Relaxed structures: In0.4375Ga0.5625Sb/In0.5Al0.5Sb on In0.375Al0.625Sb(001)

Each layer is strained to the substrate's lattice, and an alloy is one quasirandom cell.

Bulk In0.5Al0.5Sb, strained in its (001) plane (In0.5Al0.5Sb), relaxed in r2SCAN+rVV10:
{"group": "C2", "cell": {"a": 12.6, "b": 12.6, "c": 12.752, "beta": 90.0}, "sites": [["Al", "4c", 0.1215, 0.625, 0.8715], ["Al", "4c", 0.1219, 0.625, 0.3784], ["Al", "4c", 0.125, 0.3784, 0.6213], ["Al", "4c", 0.1251, 0.8716, 0.6218], ["In", "4c", 0.1251, 0.3786, 0.1285], ["In", "4c", 0.1251, 0.8714, 0.1285], ["In", "4c", 0.1285, 0.125, 0.3785], ["In", "4c", 0.1288, 0.125, 0.8715], ["Sb", "2a", 0, 0.2499, 0], ["Sb", "2a", 0, 0.7392, 0], ["Sb", "2b", 0, 0.2606, 0.5], ["Sb", "2b", 0, 0.7498, 0.5], ["Sb", "4c", 0.0053, 0.5055, 0.7423], ["Sb", "4c", 0.0053, 0.9947, 0.7422], ["Sb", "4c", 0.2393, 0.7502, 0.75], ["Sb", "4c", 0.2446, 0.4945, 0.4924], ["Sb", "4c", 0.2446, 0.5052, 0.9921], ["Sb", "4c", 0.25, 0.7501, 0.2655]]}

A superlattice of the two layers (12 Al, 14 Ga, 22 In and 48 Sb atoms), relaxed in r2SCAN:
96
Lattice="8.9095 0 0 0 8.9095 0 0 0 37.9663" pbc="T T T"
Ga 4.486 4.485 0.812
In 8.878 4.49 0.798
Ga 4.488 8.877 0.83
In 8.879 8.872 0.803
Sb 2.325 4.55 2.332
Sb 6.583 4.456 2.429
Sb 2.312 8.806 2.359
Sb 6.6 0 2.458
In 2.267 2.238 3.93
Ga 6.626 2.246 3.934
Ga 2.28 6.661 3.922
Ga 6.639 6.665 3.927
Sb 0.002 6.602 5.35
Sb 8.801 2.314 5.452
Sb 4.46 6.68 5.473
Sb 4.55 2.226 5.574
Ga 4.482 4.485 7
Ga 8.871 4.492 6.981
Ga 4.49 8.876 7.002
In 8.873 8.879 7.007
Sb 2.232 4.458 8.429
Sb 2.333 0.003 8.517
Sb 6.664 4.552 8.538
Sb 6.574 8.81 8.627
In 6.626 2.249 10.176
In 2.297 2.255 10.171
In 2.281 6.66 10.168
Ga 6.615 6.657 10.166
Sb 8.802 6.68 11.647
Sb 0.008 2.227 11.764
Sb 4.552 6.665 11.852
Sb 4.461 2.238 11.966
Ga 4.49 4.487 13.406
In 8.874 4.493 13.386
Ga 4.492 8.873 13.404
In 8.875 8.868 13.384
Sb 2.323 4.555 14.919
Sb 2.316 8.801 14.931
Sb 6.585 4.456 15.025
Sb 6.596 8.908 15.038
In 2.274 2.231 16.504
Ga 6.625 2.238 16.52
Ga 2.284 6.669 16.506
Ga 6.638 6.673 16.515
Sb 0.006 6.614 17.932
Sb 8.808 2.298 18.027
Sb 4.46 6.683 18.07
Sb 4.549 2.223 18.167
Al 4.483 4.482 19.606
Al 8.877 4.486 19.553
Al 4.489 8.879 19.618
In 8.878 8.88 19.606
Sb 2.214 4.457 21.025
Sb 2.32 0.003 21.145
Sb 6.692 4.554 21.127
Sb 6.589 8.817 21.247
In 2.26 2.269 22.786
In 6.657 2.266 22.783
In 2.256 6.646 22.785
Al 6.656 6.648 22.786
Sb 8.817 6.678 24.328
Sb 0.003 2.227 24.429
Sb 4.551 6.583 24.423
Sb 4.46 2.325 24.524
Al 4.486 4.486 26.069
In 8.879 4.486 26.069
In 4.487 8.879 26.062
In 8.876 8.874 26.066
Sb 2.319 4.553 27.616
Sb 6.589 4.459 27.714
Sb 2.226 8.815 27.716
Sb 6.682 0.002 27.815
In 2.254 2.261 29.255
Al 6.657 2.261 29.259
Al 2.254 6.65 29.254
Al 6.66 6.654 29.257
Sb 0.001 6.577 30.721
Sb 8.816 2.33 30.815
Sb 4.458 6.677 30.797
Sb 4.55 2.23 30.892
Al 4.48 4.481 32.349
Al 4.483 8.881 32.339
Al 8.879 4.485 32.384
In 8.877 8.88 32.352
Sb 2.245 4.458 33.817
Sb 2.327 0.002 33.878
Sb 6.656 4.548 33.914
Sb 6.576 8.818 33.977
In 2.296 2.246 35.548
In 6.625 2.243 35.549
In 2.29 6.669 35.549
Al 6.626 6.668 35.544
Sb 8.817 6.683 37.032
Sb 0.007 2.225 37.139
Sb 4.553 6.676 37.24
Sb 4.461 2.231 37.342
